Relaxed structures from a DFT study of a free-standing 0.69 nm thick (100) film of TaAs (I41md); 4 atomic layers

They can include metastable forms, forms that only their symmetry keeps from distorting, and reference structures, such as a clean host or a free molecule. Many lattices were held, and may come from another functional.

A film (8 As and 8 Ta atoms), relaxed in PBEsol:
16
Lattice="3.4446 0 0 0 11.7187 0 0 0 20.2" pbc="T T F"
As 0 9.925 7.332
As 1.722 1.212 7.438
Ta 1.722 5.419 7.723
Ta 0 3.121 7.804
Ta 1.722 8.767 8.951
Ta 0 0.089 9.083
As 0 6.724 9.179
As 1.722 3.838 9.6
As 0 9.697 10.6
As 1.722 0.864 11.021
Ta 1.722 5.948 11.117
Ta 0 2.907 11.249
Ta 1.722 8.981 12.396
Ta 0 11.278 12.477
As 0 7.071 12.762
As 1.722 4.066 12.868

A film (8 As and 8 Ta atoms), relaxed in r2SCAN:
16
Lattice="3.4446 0 0 0 11.7187 0 0 0 20.2" pbc="T T F"
As 0 9.901 7.313
As 1.722 1.208 7.388
Ta 1.722 5.404 7.692
Ta 0 3.127 7.772
Ta 1.722 8.783 8.949
Ta 0 0.077 9.05
As 0 6.735 9.157
As 1.722 3.858 9.59
As 0 9.717 10.61
As 1.722 0.875 11.043
Ta 1.722 5.937 11.15
Ta 0 2.924 11.251
Ta 1.722 8.987 12.428
Ta 0 11.263 12.508
As 0 7.067 12.812
As 1.722 4.042 12.887
